Relaxed surfaces of GaCu2Sc3 (P4/mmm)

Miller indices refer to the conventional cell with roughly a = 3.3 Å, c = 9.8 Å. A slab's termination, or an adsorbate's site, needn't be the most stable one. Unless it was free, the lattice is the bulk crystal's, which may come from another functional.

A (103) slab (8 Cu, 4 Ga and 12 Sc atoms), relaxed in RPBE:
24
Lattice="3.3149 0 0 0 14.1671 0 0 0 22.1051" pbc="T T F"
Sc 1.657 4.776 7.35
Ga 0 7.147 7.446
Sc 1.657 0.138 7.515
Sc 1.657 9.589 7.542
Cu 0 2.451 7.758
Cu 0 11.96 7.772
Cu 0 0.147 9.702
Ga 0 4.888 9.737
Cu 0 9.633 9.736
Sc 1.657 2.453 9.909
Sc 1.657 11.959 9.902
Sc 1.657 7.32 9.976
Sc 1.657 0.072 12.129
Sc 1.657 4.939 12.197
Sc 1.657 9.6 12.203
Ga 0 2.504 12.368
Cu 0 7.245 12.403
Cu 0 11.926 12.369
Cu 0 4.941 14.348
Cu 0 9.599 14.333
Sc 1.657 7.254 14.591
Sc 1.657 11.97 14.564
Ga 0 0.245 14.659
Sc 1.657 2.616 14.755

A (103) slab with Cl added as an adsorbate (1 Cl, 16 Cu, 8 Ga and 24 Sc atoms), relaxed in RPBE with the first 24 atoms held:
49
Lattice="6.6298 0 0 0 14.1671 0 0 0 22.1051" pbc="T T F"
Sc 1.657 4.776 6.1
Sc 4.972 4.776 6.1
Ga 0 7.147 6.196
Ga 3.315 7.147 6.196
Sc 1.657 0.138 6.265
Sc 4.972 0.138 6.265
Sc 1.657 9.589 6.292
Sc 4.972 9.589 6.292
Cu 0 2.451 6.508
Cu 3.315 2.451 6.508
Cu 0 11.96 6.522
Cu 3.315 11.96 6.522
Cu 0 0.147 8.452
Cu 3.315 0.147 8.452
Ga 0 4.888 8.487
Ga 3.315 4.888 8.487
Cu 0 9.633 8.486
Cu 3.315 9.633 8.486
Sc 1.657 2.453 8.659
Sc 4.972 2.453 8.659
Sc 1.657 7.32 8.726
Sc 4.972 7.32 8.726
Sc 1.657 11.959 8.652
Sc 4.972 11.959 8.652
Sc 1.661 0.042 10.883
Sc 4.969 0.044 10.882
Sc 1.656 4.921 10.938
Sc 4.974 4.922 10.937
Sc 1.668 9.631 10.958
Sc 4.961 9.634 10.959
Ga 0.002 2.465 11.146
Ga 3.314 2.485 11.135
Cu 6.627 7.225 11.124
Cu 3.318 7.253 11.132
Cu 3.313 11.935 11.233
Cu 0.001 11.914 11.255
Cu 0.003 9.538 13.028
Cu 0.001 4.961 13.083
Cu 3.314 4.963 13.087
Cu 3.313 9.634 13.081
Ga 6.624 0.422 13.264
Sc 1.669 7.249 13.321
Sc 4.961 7.248 13.322
Ga 3.316 0.272 13.416
Sc 1.668 2.665 13.539
Sc 4.962 2.674 13.534
Sc 1.649 11.972 13.476
Sc 4.981 11.975 13.482
Cl 0.001 11.767 15.43

A (103) slab with Cl added as an adsorbate (1 Cl, 16 Cu, 8 Ga and 24 Sc atoms), relaxed in RPBE with the first 24 atoms held:
49
Lattice="6.6298 0 0 0 14.1671 0 0 0 22.1051" pbc="T T F"
Sc 1.657 4.776 6.1
Sc 4.972 4.776 6.1
Ga 0 7.147 6.196
Ga 3.315 7.147 6.196
Sc 1.657 0.138 6.265
Sc 4.972 0.138 6.265
Sc 1.657 9.589 6.292
Sc 4.972 9.589 6.292
Cu 0 2.451 6.508
Cu 3.315 2.451 6.508
Cu 0 11.96 6.522
Cu 3.315 11.96 6.522
Cu 0 0.147 8.452
Cu 3.315 0.147 8.452
Ga 0 4.888 8.487
Ga 3.315 4.888 8.487
Cu 0 9.633 8.486
Cu 3.315 9.633 8.486
Sc 1.657 2.453 8.659
Sc 4.972 2.453 8.659
Sc 1.657 7.32 8.726
Sc 4.972 7.32 8.726
Sc 1.657 11.959 8.652
Sc 4.972 11.959 8.652
Sc 1.657 0.049 10.829
Sc 4.972 0.11 10.881
Sc 4.972 4.895 10.929
Sc 1.657 9.606 10.947
Sc 1.657 4.952 10.967
Sc 4.972 9.613 10.954
Cu 3.342 7.245 11.144
Cu 6.603 7.245 11.144
Cu 3.391 11.932 11.129
Cu 6.554 11.932 11.129
Ga 0.082 2.491 11.22
Ga 3.233 2.491 11.22
Cu 3.4 4.959 13.061
Cu 6.545 4.959 13.061
Cu 3.32 9.628 13.081
Cu 6.625 9.628 13.081
Ga 0.11 0.275 13.335
Ga 3.205 0.275 13.335
Sc 1.657 7.265 13.318
Sc 4.972 7.281 13.342
Sc 1.657 11.968 13.277
Sc 4.972 12.051 13.346
Sc 4.972 2.557 13.554
Sc 1.657 2.748 13.866
Cl 1.657 3.074 16.184

A (103) slab with OH added as an adsorbate (16 Cu, 8 Ga, 1 H, 1 O and 24 Sc atoms), relaxed in RPBE with the first 24 atoms held:
50
Lattice="6.6298 0 0 0 14.1671 0 0 0 22.1051" pbc="T T F"
Sc 1.657 4.776 6.1
Sc 4.972 4.776 6.1
Ga 0 7.147 6.196
Ga 3.315 7.147 6.196
Sc 1.657 0.138 6.265
Sc 4.972 0.138 6.265
Sc 1.657 9.589 6.292
Sc 4.972 9.589 6.292
Cu 0 2.451 6.508
Cu 3.315 2.451 6.508
Cu 0 11.96 6.522
Cu 3.315 11.96 6.522
Cu 0 0.147 8.452
Cu 3.315 0.147 8.452
Ga 0 4.888 8.487
Ga 3.315 4.888 8.487
Cu 0 9.633 8.486
Cu 3.315 9.633 8.486
Sc 1.657 2.453 8.659
Sc 4.972 2.453 8.659
Sc 1.657 7.32 8.726
Sc 4.972 7.32 8.726
Sc 1.657 11.959 8.652
Sc 4.972 11.959 8.652
Sc 1.665 0.031 10.873
Sc 4.972 0.058 10.908
Sc 1.656 4.937 10.939
Sc 4.973 4.925 10.93
Sc 1.67 9.629 10.959
Sc 4.956 9.632 10.959
Ga 0.022 2.481 11.146
Ga 3.297 2.495 11.129
Cu 6.621 7.239 11.134
Cu 3.322 7.255 11.142
Cu 3.327 11.937 11.217
Cu 6.612 11.911 11.205
Cu 6.622 9.487 13.012
Cu 3.331 4.971 13.085
Cu 6.613 4.963 13.079
Cu 3.322 9.634 13.09
Ga 0.063 0.47 13.24
Sc 1.667 7.245 13.331
Sc 4.962 7.244 13.335
Ga 3.236 0.266 13.449
Sc 4.954 2.651 13.517
Sc 1.605 11.942 13.47
Sc 5.019 11.998 13.482
Sc 1.676 2.726 13.554
O 6.629 11.99 14.858
H 0.017 12.664 15.56

A (103) slab (16 Cu, 8 Ga and 24 Sc atoms), relaxed in RPBE with the first 24 atoms held:
48
Lattice="6.6298 0 0 0 14.1671 0 0 0 22.1051" pbc="T T F"
Sc 1.657 4.776 6.1
Sc 4.972 4.776 6.1
Ga 0 7.147 6.196
Ga 3.315 7.147 6.196
Sc 1.657 0.138 6.265
Sc 4.972 0.138 6.265
Sc 1.657 9.589 6.292
Sc 4.972 9.589 6.292
Cu 0 2.451 6.508
Cu 3.315 2.451 6.508
Cu 0 11.96 6.522
Cu 3.315 11.96 6.522
Cu 0 0.147 8.452
Cu 3.315 0.147 8.452
Ga 0 4.888 8.487
Ga 3.315 4.888 8.487
Cu 0 9.633 8.486
Cu 3.315 9.633 8.486
Sc 1.657 2.453 8.659
Sc 4.972 2.453 8.659
Sc 1.657 7.32 8.726
Sc 4.972 7.32 8.726
Sc 1.657 11.959 8.652
Sc 4.972 11.959 8.652
Sc 1.66 0.063 10.873
Sc 4.969 0.075 10.888
Sc 1.656 4.946 10.956
Sc 4.974 4.936 10.953
Sc 1.657 9.603 10.96
Sc 4.972 9.607 10.958
Ga 0.01 2.501 11.127
Ga 3.304 2.506 11.124
Cu 3.325 11.926 11.136
Cu 6.621 11.924 11.131
Cu 3.324 7.245 11.161
Cu 6.62 7.249 11.165
Cu 3.324 4.946 13.108
Cu 6.62 4.945 13.108
Cu 3.324 9.604 13.092
Cu 6.62 9.606 13.094
Sc 1.658 7.258 13.347
Sc 1.66 11.965 13.319
Sc 4.972 12.001 13.326
Ga 3.275 0.245 13.416
Ga 0.039 0.256 13.397
Sc 4.972 7.256 13.355
Sc 1.659 2.635 13.524
Sc 4.969 2.589 13.505

A (110) slab (8 Cu, 4 Ga and 12 Sc atoms), relaxed in RPBE:
24
Lattice="4.688 0 0 0 10.0901 0 0 0 21.9319" pbc="T T F"
Ga 2.344 0 7.276
Sc 0 1.699 7.423
Sc 0 8.391 7.423
Sc 0 5.045 7.471
Cu 2.344 3.389 7.703
Cu 2.344 6.701 7.703
Cu 0 3.35 9.619
Cu 0 6.74 9.619
Ga 0 0 9.779
Sc 2.344 1.757 9.817
Sc 2.344 5.045 9.831
Sc 2.344 8.333 9.817
Sc 0 1.757 12.115
Sc 0 5.045 12.101
Sc 0 8.333 12.115
Ga 2.344 0 12.153
Cu 2.344 3.35 12.313
Cu 2.344 6.74 12.313
Cu 0 3.389 14.229
Cu 0 6.701 14.229
Sc 2.344 1.699 14.509
Sc 2.344 5.045 14.461
Sc 2.344 8.391 14.509
Ga 0 0 14.656

A (110) slab with Cl added as an adsorbate (1 Cl, 16 Cu, 8 Ga and 24 Sc atoms), relaxed in RPBE with the first 24 atoms held:
49
Lattice="9.3759 0 0 0 10.0901 0 0 0 21.9319" pbc="T T F"
Ga 2.344 0 6.026
Ga 7.032 0 6.026
Sc 0 1.699 6.173
Sc 4.688 1.699 6.173
Sc 0 5.045 6.221
Sc 4.688 5.045 6.221
Sc 0 8.391 6.173
Sc 4.688 8.391 6.173
Cu 2.344 3.389 6.453
Cu 7.032 3.389 6.453
Cu 2.344 6.701 6.453
Cu 7.032 6.701 6.453
Cu 0 3.35 8.369
Cu 4.688 3.35 8.369
Cu 0 6.74 8.369
Cu 4.688 6.74 8.369
Ga 0 0 8.529
Ga 4.688 0 8.529
Sc 2.344 1.757 8.567
Sc 7.032 1.757 8.567
Sc 2.344 5.045 8.581
Sc 7.032 5.045 8.581
Sc 2.344 8.333 8.567
Sc 7.032 8.333 8.567
Sc 4.712 5.035 10.839
Sc 9.352 5.035 10.839
Ga 2.344 0.006 10.881
Sc 4.698 1.76 10.858
Sc 9.366 1.76 10.858
Sc 4.705 8.342 10.861
Sc 9.358 8.342 10.861
Cu 2.344 3.327 11.045
Cu 2.344 6.742 11.024
Ga 7.032 10.062 10.961
Cu 7.032 3.365 11.102
Cu 7.032 6.771 11.168
Cu 0.068 6.692 12.899
Cu 4.62 6.692 12.899
Cu 4.704 3.395 12.963
Cu 9.36 3.395 12.963
Sc 2.344 1.696 13.24
Sc 2.344 5.016 13.169
Sc 2.344 8.409 13.218
Sc 7.032 1.699 13.276
Sc 7.032 5.069 13.345
Ga 4.698 -0.001 13.36
Ga 9.366 -0.001 13.36
Sc 7.032 8.364 13.459
Cl 7.032 6.649 15.353

A (110) slab with Cl added as an adsorbate (1 Cl, 16 Cu, 8 Ga and 24 Sc atoms), relaxed in RPBE with the first 24 atoms held:
49
Lattice="9.3759 0 0 0 10.0901 0 0 0 21.9319" pbc="T T F"
Ga 2.344 0 6.026
Ga 7.032 0 6.026
Sc 0 1.699 6.173
Sc 4.688 1.699 6.173
Sc 0 5.045 6.221
Sc 4.688 5.045 6.221
Sc 0 8.391 6.173
Sc 4.688 8.391 6.173
Cu 2.344 3.389 6.453
Cu 7.032 3.389 6.453
Cu 2.344 6.701 6.453
Cu 7.032 6.701 6.453
Cu 0 3.35 8.369
Cu 4.688 3.35 8.369
Cu 0 6.74 8.369
Cu 4.688 6.74 8.369
Ga 0 0 8.529
Ga 4.688 0 8.529
Sc 2.344 1.757 8.567
Sc 7.032 1.757 8.567
Sc 2.344 5.045 8.581
Sc 7.032 5.045 8.581
Sc 2.344 8.333 8.567
Sc 7.032 8.333 8.567
Ga 2.344 0 10.93
Ga 7.032 0 10.883
Sc 0.006 1.748 10.857
Sc 4.682 1.748 10.857
Sc 0.023 5.045 10.851
Sc 4.665 5.045 10.851
Sc 0.006 8.342 10.857
Sc 4.682 8.342 10.857
Cu 7.032 3.35 11.04
Cu 7.032 6.74 11.04
Cu 2.344 3.321 11.112
Cu 2.344 6.769 11.112
Cu 4.698 3.364 12.933
Cu 9.365 3.364 12.933
Cu 4.698 6.726 12.933
Cu 9.365 6.726 12.933
Sc 7.032 1.687 13.228
Sc 7.032 5.045 13.174
Sc 7.032 8.404 13.228
Sc 2.344 1.678 13.313
Sc 2.344 8.412 13.313
Ga 0.002 0 13.396
Ga 4.686 0 13.396
Sc 2.344 5.045 13.387
Cl 2.344 5.045 15.742

A (110) slab with OH added as an adsorbate (16 Cu, 8 Ga, 1 H, 1 O and 24 Sc atoms), relaxed in RPBE with the first 24 atoms held:
50
Lattice="9.3759 0 0 0 10.0901 0 0 0 21.9319" pbc="T T F"
Ga 2.344 0 6.026
Ga 7.032 0 6.026
Sc 0 1.699 6.173
Sc 4.688 1.699 6.173
Sc 0 5.045 6.221
Sc 4.688 5.045 6.221
Sc 0 8.391 6.173
Sc 4.688 8.391 6.173
Cu 2.344 3.389 6.453
Cu 7.032 3.389 6.453
Cu 2.344 6.701 6.453
Cu 7.032 6.701 6.453
Cu 0 3.35 8.369
Cu 4.688 3.35 8.369
Cu 0 6.74 8.369
Cu 4.688 6.74 8.369
Ga 0 0 8.529
Ga 4.688 0 8.529
Sc 2.344 1.757 8.567
Sc 7.032 1.757 8.567
Sc 2.344 5.045 8.581
Sc 7.032 5.045 8.581
Sc 2.344 8.333 8.567
Sc 7.032 8.333 8.567
Sc 0.025 5.063 10.838
Sc 4.662 5.065 10.843
Ga 7.028 -0.001 10.879
Sc 0.017 1.752 10.856
Sc 4.668 1.754 10.857
Sc 0.011 8.341 10.874
Sc 4.676 8.336 10.869
Ga 2.345 0.035 10.975
Cu 7.03 3.358 11.026
Cu 2.34 3.323 11.131
Cu 2.34 6.737 11.102
Cu 7.033 6.763 11.05
Cu 4.79 3.4 12.888
Cu 9.249 3.401 12.888
Cu 0.024 6.68 12.979
Cu 4.667 6.701 12.979
Sc 7.029 1.688 13.219
Sc 7.029 5.078 13.179
Sc 7.042 8.403 13.244
Sc 2.337 8.386 13.287
Ga 0.023 0.031 13.385
Ga 4.671 0.008 13.364
Sc 2.338 4.973 13.366
Sc 2.347 1.793 13.469
O 2.264 3.426 14.808
H 1.55 3.44 15.468
